Relaxed structures from a DFT study of N in place of O at the 180° domain wall on (100) in polar orthorhombic (Pca21) Hf0.5Zr0.5O2

They can include metastable forms and reference structures, such as a clean host or a free molecule. Learned potentials proposed many of the starting structures, and made any amorphous part.

The defect with the wall at one place (Hf32NO127Zr32, charge -1), relaxed in r2SCAN+rVV10:
192
Lattice="5.0629 5.039 0 -5.0629 5.039 0 0.1845 -0.3159 42.0486" pbc="T T T"
O -1.269 3.875 0.126
O 3.794 3.875 0.126
O -3.848 6.121 0.472
O 1.215 6.121 0.471
Hf -0.175 2.444 1.154
Hf -0.175 7.483 1.154
Zr -2.667 4.797 1.462
Zr 2.395 4.797 1.462
O -1.009 5.895 2.117
O 4.054 5.895 2.117
O 1.109 3.431 2.482
O 1.109 8.47 2.483
O -1.412 3.463 2.737
O -1.412 8.502 2.737
O -3.476 5.827 3.199
O 1.587 5.827 3.199
Hf -0.174 4.823 3.781
Hf 4.889 4.823 3.781
Zr 2.375 2.446 4.099
Zr 2.375 7.486 4.099
O -0.881 1.456 4.683
O -0.881 6.495 4.683
O 1.112 3.842 5.126
O 1.112 8.881 5.126
O -1.409 3.84 5.345
O 3.653 3.84 5.345
O -3.411 6.529 5.862
O 1.652 6.529 5.862
Hf -0.153 2.499 6.411
Hf -0.153 7.538 6.411
Zr -2.674 4.842 6.737
Zr 2.388 4.842 6.737
O -0.849 5.848 7.279
O 4.214 5.848 7.279
O 1.121 3.476 7.77
O 1.121 8.515 7.77
O -1.393 3.482 7.964
O -1.393 8.521 7.964
O -3.379 5.835 8.497
O 1.684 5.835 8.497
Hf -0.143 4.856 9.039
Hf 4.92 4.856 9.038
Zr 2.394 2.504 9.371
Zr 2.394 7.543 9.371
O -0.825 1.519 9.895
O -0.825 6.557 9.896
O -3.931 3.897 10.399
O 1.131 3.897 10.4
O -1.388 3.888 10.585
O 3.674 3.888 10.584
O -3.369 6.588 11.126
O 1.694 6.587 11.125
Hf -0.13 2.544 11.668
Hf -0.129 7.583 11.668
Zr -2.655 4.886 12.003
Zr 2.406 4.884 12.001
O -0.82 0.847 12.515
O -0.816 5.885 12.517
O 1.139 3.513 13.028
O 1.14 8.552 13.026
O -1.374 3.527 13.213
O 3.688 3.526 13.211
O -3.357 5.876 13.745
O 1.707 5.873 13.745
Hf -0.122 4.895 14.301
Hf 4.94 4.897 14.297
Zr 2.41 2.549 14.634
Zr 2.414 7.583 14.63
O -0.808 1.558 15.143
O -0.813 6.594 15.146
O -3.91 3.941 15.642
O 1.153 3.943 15.651
O -1.367 3.922 15.847
O 3.696 3.928 15.842
O 1.699 1.585 16.363
O 1.7 6.623 16.363
Hf -0.11 2.582 16.938
Hf -0.109 7.627 16.927
Zr -2.639 4.929 17.256
Zr 2.432 4.941 17.27
O -0.828 0.91 17.78
O -0.819 5.944 17.782
O 1.161 3.563 18.273
O 1.165 8.601 18.251
O -1.353 3.586 18.501
O 3.714 3.565 18.49
O -3.378 5.944 18.956
O 1.68 5.939 18.975
Hf 4.984 4.912 19.591
Hf -0.091 4.952 19.556
Zr -2.651 2.604 19.911
Zr 2.422 2.562 19.876
O -0.874 6.585 20.448
O -0.852 1.536 20.483
O 1.164 3.933 20.891
N -3.883 3.95 20.933
O 3.671 3.939 21.137
O -1.298 3.951 21.155
O 1.625 1.557 21.569
O 1.561 6.499 21.561
Hf -0.037 7.686 22.141
Hf -0.054 2.595 22.164
Zr -2.656 4.91 22.462
Zr 2.431 4.938 22.488
O -1.234 1.284 23.164
O -1.219 6.322 23.164
O 1.347 3.474 23.537
O 1.353 8.481 23.588
O -1.144 3.736 23.782
O 3.923 3.762 23.774
O -3.673 5.938 24.147
O 1.427 5.924 24.187
Zr -2.228 7.293 24.749
Zr -2.235 2.27 24.793
Hf 0.254 4.596 25.113
Hf 0.265 9.629 25.124
O -1.402 5.697 25.761
O 3.682 5.704 25.768
O 1.542 3.27 26.167
O 1.547 8.309 26.196
O -0.973 3.279 26.412
O -0.972 8.308 26.4
O -4.009 5.669 26.869
O 1.046 5.668 26.873
Zr -2.223 4.673 27.419
Zr 2.836 4.666 27.405
Hf 0.305 2.293 27.74
Hf 0.305 7.335 27.747
O -1.497 6.357 28.332
O 3.562 6.354 28.329
O -3.508 3.671 28.826
O 1.555 3.668 28.817
O -0.956 3.687 29.025
O -0.958 8.728 29.021
O 1.016 1.306 29.517
O 1.016 6.346 29.52
Zr -2.222 2.319 30.047
Zr -2.223 7.361 30.047
Hf -4.753 4.66 30.376
Hf 0.31 4.66 30.375
O -1.503 5.66 30.93
O 3.56 5.66 30.931
O 1.567 3.32 31.457
O 1.568 8.358 31.459
O -0.952 8.346 31.649
O -0.951 3.308 31.65
O 1.012 0.652 32.147
O 1.011 5.69 32.148
Zr -2.213 4.703 32.676
Zr 2.85 4.703 32.676
Hf 0.324 2.349 33.008
Hf 0.324 7.388 33.008
O -1.5 6.408 33.553
O 3.563 6.408 33.553
O -3.489 3.722 34.082
O 1.573 3.721 34.081
O -0.941 3.729 34.279
O 4.122 3.729 34.279
O 1.032 1.355 34.767
O 1.032 6.394 34.767
Zr -2.208 2.363 35.31
Zr -2.208 7.402 35.31
Hf -4.729 4.707 35.636
Hf 0.333 4.707 35.636
O -1.469 5.716 36.187
O 3.594 5.717 36.187
O -3.473 3.366 36.702
O 1.59 3.366 36.702
O -0.931 3.364 36.923
O -0.931 8.403 36.923
O 1.063 0.711 37.365
O 1.063 5.75 37.365
Zr -2.194 4.759 37.948
Zr 2.868 4.759 37.948
Hf 0.355 2.382 38.265
Hf 0.355 7.422 38.266
O -1.405 1.378 38.849
O -1.405 6.417 38.849
O -3.47 3.743 39.311
O 1.593 3.743 39.311
O -0.928 3.775 39.565
O 4.135 3.775 39.566
O 1.19 1.311 39.931
O 1.19 6.35 39.931
Zr -2.214 2.408 40.585
Zr 2.848 2.409 40.585
Hf -4.707 4.761 40.893
Hf 0.356 4.761 40.893
O -1.034 1.085 41.577
O -1.034 6.124 41.577
O 1.45 3.33 41.921
O 1.45 8.369 41.922

The defect with the wall at one place (Hf32NO127Zr32, charge -1), relaxed in r2SCAN+rVV10:
192
Lattice="5.0629 5.039 0 -5.0629 5.039 0 0.1845 -0.3159 42.0486" pbc="T T T"
O -1.274 3.876 0.124
O 3.788 3.876 0.124
O -3.855 6.107 0.485
O 1.208 6.107 0.485
Hf -0.201 2.415 1.149
Hf -0.201 7.454 1.149
Zr -2.689 4.756 1.468
Zr 2.374 4.756 1.468
O -1.022 5.85 2.117
O 4.041 5.851 2.117
O 1.095 3.37 2.485
O 1.095 8.409 2.485
O -1.432 3.408 2.732
O -1.433 8.447 2.732
O -3.492 5.755 3.209
O 1.57 5.755 3.209
Hf -0.185 4.745 3.781
Hf -0.185 9.784 3.781
Zr 2.365 2.371 4.099
Zr 2.365 7.41 4.099
O -0.898 1.368 4.684
O -0.898 6.407 4.684
O 1.096 3.748 5.128
O 1.096 8.786 5.128
O -1.42 3.744 5.345
O 3.643 3.744 5.345
O -3.419 6.427 5.863
O 1.644 6.427 5.863
Hf -0.168 2.382 6.411
Hf -0.168 7.421 6.411
Zr -2.69 4.731 6.736
Zr 2.372 4.731 6.736
O -0.856 5.723 7.28
O 4.207 5.723 7.28
O 1.112 3.345 7.77
O 1.112 8.384 7.769
O -1.409 3.35 7.962
O -1.408 8.389 7.962
O -3.394 5.695 8.499
O 1.669 5.694 8.499
Hf -0.151 4.701 9.038
Hf -0.151 9.74 9.037
Zr 2.386 2.356 9.37
Zr 2.386 7.395 9.37
O -0.838 1.358 9.895
O -0.838 6.397 9.895
O 1.12 3.73 10.402
O 1.12 8.769 10.401
O -1.394 3.72 10.585
O 3.668 3.72 10.584
O -3.373 6.412 11.125
O 1.69 6.411 11.125
Hf -0.141 2.352 11.666
Hf -0.141 7.391 11.666
Zr -2.666 4.702 12.001
Zr 2.395 4.7 12
O -0.819 5.686 12.516
O 4.241 5.687 12.515
O 1.133 3.308 13.027
O 1.134 8.348 13.024
O -1.385 3.321 13.209
O -1.386 8.359 13.208
O -3.365 5.662 13.749
O 1.698 5.659 13.749
Hf -0.125 4.665 14.299
Hf -0.126 9.706 14.295
Zr 2.407 2.329 14.633
Zr 2.411 7.362 14.628
O -0.811 1.328 15.137
O -0.817 6.362 15.141
O 1.146 8.738 15.644
O 1.145 3.702 15.654
O -1.37 3.682 15.84
O 3.694 3.686 15.839
O -3.356 6.377 16.368
O 1.71 6.375 16.367
Hf -0.118 2.314 16.931
Hf -0.116 7.359 16.922
Zr -2.642 4.672 17.253
Zr 2.429 4.683 17.273
O -0.803 5.66 17.772
O 4.25 5.665 17.767
O 1.166 8.321 18.249
O 1.163 3.276 18.276
O -1.358 3.298 18.48
O -1.354 8.313 18.477
O -3.355 5.644 18.982
O 1.692 5.637 19
Hf -0.091 4.629 19.548
Hf -0.069 9.63 19.587
Zr 2.43 2.278 19.872
Zr 2.422 7.356 19.904
O -0.794 1.244 20.444
O -0.832 6.284 20.424
O 1.162 3.632 20.903
N 1.177 8.676 20.942
O -1.302 3.618 21.134
O 3.679 3.621 21.121
O -3.324 6.342 21.638
O 1.701 6.258 21.622
Hf -0.07 7.321 22.133
Hf -0.082 2.222 22.159
Zr -2.654 4.582 22.458
Zr 2.426 4.607 22.492
O -0.811 5.619 23.09
O 4.219 5.616 23.099
O 1.173 3.23 23.538
O 1.173 8.237 23.593
O -1.342 3.207 23.766
O -1.34 8.262 23.775
O -3.471 5.645 24.196
O 1.631 5.629 24.225
Hf -0.068 4.573 24.755
Hf -0.06 9.592 24.788
Zr 2.438 2.217 25.096
Zr 2.442 7.265 25.114
O -1.207 5.894 25.801
O 3.871 5.896 25.812
O -3.713 3.693 26.183
O 1.347 3.681 26.161
O -1.147 3.425 26.402
O -1.145 8.458 26.407
O 1.429 1.225 26.794
O 1.421 6.264 26.798
Zr -2.232 4.892 27.413
Zr 2.825 4.889 27.408
Hf 0.259 2.559 27.729
Hf 0.262 7.601 27.743
O -1.387 1.453 28.39
O -1.38 6.492 28.393
O -3.517 3.886 28.803
O 1.543 3.883 28.794
O -0.969 3.877 29.033
O 4.092 3.88 29.035
O 1.059 1.486 29.487
O 1.06 6.526 29.491
Zr -2.22 2.488 30.042
Zr 2.839 2.488 30.041
Hf -4.755 4.867 30.371
Hf 0.307 4.866 30.369
O -1.49 5.847 30.955
O 3.575 5.848 30.957
O -3.504 3.494 31.442
O 1.559 3.496 31.438
O -0.953 3.478 31.652
O -0.954 8.516 31.653
O 1.028 0.823 32.136
O 1.026 5.86 32.136
Zr -2.217 4.845 32.677
Zr 2.845 4.846 32.677
Hf 0.316 2.502 33.002
Hf 0.316 7.541 33.002
O -1.49 1.501 33.559
O -1.49 6.54 33.559
O -3.491 3.847 34.077
O 1.572 3.846 34.076
O -0.947 3.856 34.282
O 4.115 3.856 34.282
O 1.03 1.473 34.762
O 1.031 6.511 34.762
Zr -2.206 2.468 35.309
Zr 2.857 2.468 35.309
Hf -4.729 4.82 35.633
Hf 0.334 4.82 35.633
O -1.473 5.816 36.19
O 3.59 5.816 36.19
O -3.478 3.459 36.699
O 1.585 3.459 36.699
O -0.93 3.454 36.921
O -0.93 8.493 36.921
O 1.068 0.796 37.362
O 1.067 5.835 37.362
Zr -2.198 4.83 37.946
Zr 2.864 4.83 37.946
Hf 0.351 2.456 38.263
Hf 0.351 7.495 38.264
O -1.402 1.444 38.841
O -1.402 6.483 38.841
O -3.465 3.791 39.314
O 1.598 3.791 39.314
O -0.929 3.831 39.564
O 4.134 3.831 39.564
O 1.188 1.349 39.931
O 1.189 6.388 39.931
Zr -2.208 2.444 40.577
Zr 2.855 2.444 40.577
Hf -4.696 4.786 40.896
Hf 0.367 4.786 40.896
O -1.042 1.093 41.564
O -1.042 6.132 41.564
O 1.44 3.324 41.923
O 1.44 8.363 41.924

The defect with the wall at one place (Hf32NO127Zr32, charge -1), relaxed in r2SCAN+rVV10:
192
Lattice="5.0629 5.039 0 -5.0629 5.039 0 0.1845 -0.3159 42.0486" pbc="T T T"
O -1.283 3.879 0.127
O 3.78 3.879 0.127
O -3.86 6.127 0.471
O 1.203 6.127 0.471
Hf -0.188 2.449 1.153
Hf -0.188 7.488 1.153
Zr -2.679 4.803 1.459
Zr 2.383 4.803 1.459
O -1.021 5.899 2.119
O 4.042 5.899 2.119
O 1.098 3.436 2.482
O 1.098 8.475 2.482
O -1.423 3.467 2.736
O -1.423 8.506 2.736
O -3.488 5.831 3.199
O 1.575 5.832 3.199
Hf -0.184 4.827 3.779
Hf 4.878 4.827 3.779
Zr 2.365 2.45 4.096
Zr 2.365 7.489 4.096
O -0.892 1.459 4.682
O -0.892 6.498 4.683
O 1.102 3.845 5.125
O 1.102 8.884 5.125
O -1.419 3.843 5.343
O 3.644 3.843 5.343
O -3.421 6.532 5.861
O 1.642 6.532 5.861
Hf -0.163 2.501 6.408
Hf -0.162 7.54 6.408
Zr -2.684 4.844 6.734
Zr 2.379 4.844 6.734
O -0.858 5.85 7.278
O 4.205 5.85 7.278
O 1.112 3.478 7.769
O 1.112 8.517 7.768
O -1.403 3.484 7.962
O -1.403 8.523 7.962
O -3.388 5.836 8.496
O 1.675 5.836 8.497
Hf -0.152 4.857 9.035
Hf 4.911 4.857 9.035
Zr 2.385 2.505 9.367
Zr 2.385 7.544 9.367
O -0.833 1.52 9.893
O -0.833 6.558 9.893
O -3.94 3.898 10.398
O 1.123 3.898 10.399
O -1.397 3.89 10.581
O 3.666 3.889 10.581
O 1.687 1.55 11.125
O 1.686 6.588 11.125
Hf -0.138 2.544 11.664
Hf -0.138 7.582 11.664
Zr -2.663 4.886 11.998
Zr 2.398 4.884 11.997
O -0.825 0.845 12.512
O -0.822 5.883 12.513
O 1.131 3.512 13.027
O 1.132 8.552 13.024
O -1.382 3.524 13.207
O 3.68 3.524 13.206
O -3.36 5.873 13.746
O 1.703 5.871 13.747
Hf -0.128 4.893 14.296
Hf 4.933 4.895 14.291
Zr 2.404 2.55 14.63
Zr 2.408 7.582 14.625
O -0.807 1.561 15.135
O -0.813 6.597 15.139
O -3.917 3.938 15.641
O 1.145 3.941 15.653
O -1.375 3.923 15.835
O 3.688 3.928 15.834
O 1.703 1.587 16.369
O 1.706 6.624 16.369
Hf -0.116 2.577 16.928
Hf -0.114 7.624 16.919
Zr -2.64 4.927 17.25
Zr 2.431 4.938 17.271
O -0.813 0.89 17.763
O -0.803 5.926 17.765
O 1.157 3.552 18.279
O 1.161 8.597 18.25
O 3.708 3.549 18.473
O -1.358 3.573 18.474
O -3.342 5.927 18.982
O 1.701 5.918 19.003
Hf -0.097 4.931 19.541
Hf 4.987 4.894 19.581
Zr -2.645 2.611 19.904
Zr 2.427 2.57 19.874
O -0.775 1.566 20.431
O -0.818 6.603 20.414
N -3.882 3.956 20.937
O 1.163 3.951 20.905
O -1.308 3.941 21.116
O 3.674 3.945 21.107
O 1.718 6.593 21.647
O 1.75 1.635 21.661
Hf -0.07 7.668 22.131
Hf -0.083 2.574 22.152
Zr -2.652 4.9 22.451
Zr 2.428 4.923 22.487
O -0.804 0.907 23.069
O -0.77 5.948 23.059
O 1.161 3.571 23.548
O 1.16 8.582 23.598
O -1.352 3.566 23.75
O 3.715 3.58 23.761
O -3.365 5.931 24.253
O 1.73 5.919 24.28
Hf -0.101 4.971 24.754
Hf 4.968 4.954 24.783
Zr -2.634 2.587 25.11
Zr 2.429 2.578 25.097
O -0.845 1.567 25.735
O -0.852 6.608 25.735
O -3.89 3.973 26.183
O 1.173 3.962 26.16
O -1.342 3.977 26.4
O 3.723 3.975 26.405
O 1.606 1.553 26.832
O 1.598 6.594 26.838
Hf -0.057 2.643 27.404
Hf -0.062 7.68 27.414
Zr -2.621 4.978 27.73
Zr 2.44 4.979 27.724
O -1.206 1.308 28.428
O -1.204 6.345 28.435
O 1.349 3.521 28.788
O 1.349 8.558 28.796
O -1.144 3.779 29.035
O 3.918 3.779 29.037
O -3.643 5.983 29.418
O 1.423 5.981 29.419
Zr -2.237 2.313 30.041
Zr -2.24 7.353 30.044
Hf 0.258 4.65 30.364
Hf 0.26 9.687 30.367
O -1.383 5.758 31.019
O 3.682 5.758 31.019
O 1.54 3.327 31.419
O 1.542 8.364 31.422
O -0.974 3.334 31.666
O -0.974 8.373 31.667
O 1.063 0.689 32.109
O 1.061 5.727 32.109
Zr -2.225 4.723 32.675
Zr 2.837 4.724 32.674
Hf 0.305 2.342 32.998
Hf 0.306 7.381 32.999
O -1.484 6.397 33.588
O 3.579 6.397 33.588
O -3.509 3.716 34.061
O 1.554 3.716 34.06
O -0.959 3.731 34.288
O 4.104 3.731 34.288
O 1.036 1.346 34.752
O 1.037 6.385 34.752
Zr -2.223 2.369 35.313
Zr -2.223 7.408 35.312
Hf -4.748 4.713 35.63
Hf 0.315 4.713 35.63
O -1.473 5.73 36.2
O 3.59 5.73 36.2
O -3.493 3.378 36.695
O 1.57 3.378 36.694
O -0.951 3.372 36.928
O -0.951 8.41 36.928
O 1.055 0.724 37.359
O 1.055 5.763 37.359
Zr -2.211 4.768 37.948
Zr 2.852 4.768 37.948
Hf 0.338 2.388 38.263
Hf 0.338 7.427 38.263
O -1.415 1.381 38.856
O -1.415 6.42 38.856
O -3.487 3.745 39.308
O 1.576 3.745 39.308
O -0.946 3.78 39.568
O 4.117 3.78 39.568
O 1.178 1.313 39.929
O 1.178 6.352 39.929
Zr -2.229 2.412 40.584
Zr 2.834 2.412 40.584
Hf -4.723 4.767 40.891
Hf 0.341 4.767 40.891
O -1.048 1.089 41.58
O -1.048 6.128 41.58
O 1.435 3.337 41.92
O 1.435 8.375 41.92
